Relaxed structures: Fm-3m ErAs(100) on Fm-3m TbAs(100)

1 cell of ErAs(100) on 1 of TbAs(100), with [01-1] along [011]; the film is strained by +1.5% and +1.5% in the plane and −0.2% along its normal. The learned potential PET-MAD placed the film on the substrate, for up to three pairs of terminations. DFT then relaxed up to 6 Å on each side of the interface, with the rest of the substrate held and the rest of the film rigid, and the same atoms of each slab alone.

The interface (9 As, 5 Er and 4 Tb atoms), relaxed in r2SCAN+rVV10:
18
Lattice="4.1182 0 0 0 4.1182 0 0 0 38.4" pbc="T T F"
As 4.117 0.005 7.574
Tb 2.056 2.065 7.714
Tb 0 0.003 10.507
As 2.056 2.062 10.536
As 4.117 0.002 13.423
Tb 2.058 2.061 13.438
Tb 4.117 0 16.337
As 2.058 2.059 16.349
Er 2.059 2.058 19.222
As 4.117 4.117 19.229
As 2.059 2.057 22.078
Er 0 4.116 22.081
Er 2.059 2.056 24.933
As 0 4.115 24.933
As 2.055 2.058 27.813
Er 4.117 4.118 27.846
Er 2.055 2.061 30.637
As 4.116 0.001 30.778

The slab of Fm-3m TbAs(100) alone (4 As and 4 Tb atoms), relaxed in r2SCAN+rVV10:
8
Lattice="4.1182 0 0 0 4.1182 0 0 0 22.4" pbc="T T F"
As 4.117 0.005 6.803
Tb 2.056 2.065 6.943
Tb 0 0.003 9.736
As 2.056 2.062 9.765
As 0 0.002 12.631
Tb 2.06 2.06 12.664
Tb 0.003 4.115 15.456
As 2.062 2.057 15.597

The strained slab of Fm-3m ErAs(100) alone (5 As and 5 Er atoms), relaxed in r2SCAN+rVV10:
10
Lattice="4.1182 0 0 0 4.1182 0 0 0 25.6" pbc="T T F"
As 0.002 4.11 7.03
Er 2.061 2.051 7.193
Er 0.003 4.11 9.928
As 2.062 2.051 9.962
Er 2.062 2.05 12.8
As 0.003 4.109 12.8
As 2.058 2.052 15.68
Er 0.001 4.112 15.713
Er 2.058 2.055 18.503
As 0.001 4.113 18.645
